Relaxed crystal structures

TaON (Pca21), relaxed in r2SCAN:
{"group": "Pca2_1", "cell": {"a": 5.123, "b": 4.874, "c": 4.997}, "sites": [["Ta", "4a", 0.0283, 0.2841, 0.25], ["O", "4a", 0.3721, 0.0663, 0.1331], ["N", "4a", 0.2328, 0.54, 0.0041]]}

WON (P21/c), relaxed in r2SCAN:
{"group": "P2_1/c", "cell": {"a": 6, "b": 4.725, "c": 5.638, "beta": 122.97}, "sites": [["W", "4e", 0.2211, -0.0134, 0.0123], ["N", "4e", 0.1231, 0.2231, 0.2158], ["O", "4e", 0.4068, 0.6973, 0.2934]]}

TaON (P213), relaxed in r2SCAN:
{"group": "P2_13", "cell": {"a": 5.007}, "sites": [["Ta", "4a", 0.0296, 0.0296, 0.0296], ["N", "4a", 0.2597, 0.2597, 0.2597], ["O", "4a", 0.7357, 0.7357, 0.7357]]}

TaON (Pnma), relaxed in r2SCAN:
{"group": "Pnma", "cell": {"a": 5.43, "b": 3.123, "c": 6.477}, "sites": [["Ta", "4c", 0.2534, 0.25, 0.1249], ["O", "4c", 0.3647, 0.25, 0.4312], ["N", "4c", 0.0302, 0.75, 0.3385]]}

TaON (P21), relaxed in r2SCAN:
{"group": "P2_1", "cell": {"a": 4.981, "b": 5.069, "c": 5.252, "beta": 100.24}, "sites": [["Ta", "2a", 0.283, 0.045, 0.9534], ["Ta", "2a", 0.7252, 0.9277, 0.5271], ["O", "2a", 0.067, 0.3017, 0.1063], ["N", "2a", 0.9404, 0.6558, 0.4037], ["N", "2a", 0.446, 0.7531, 0.211], ["O", "2a", 0.5559, 0.2347, 0.2798]]}
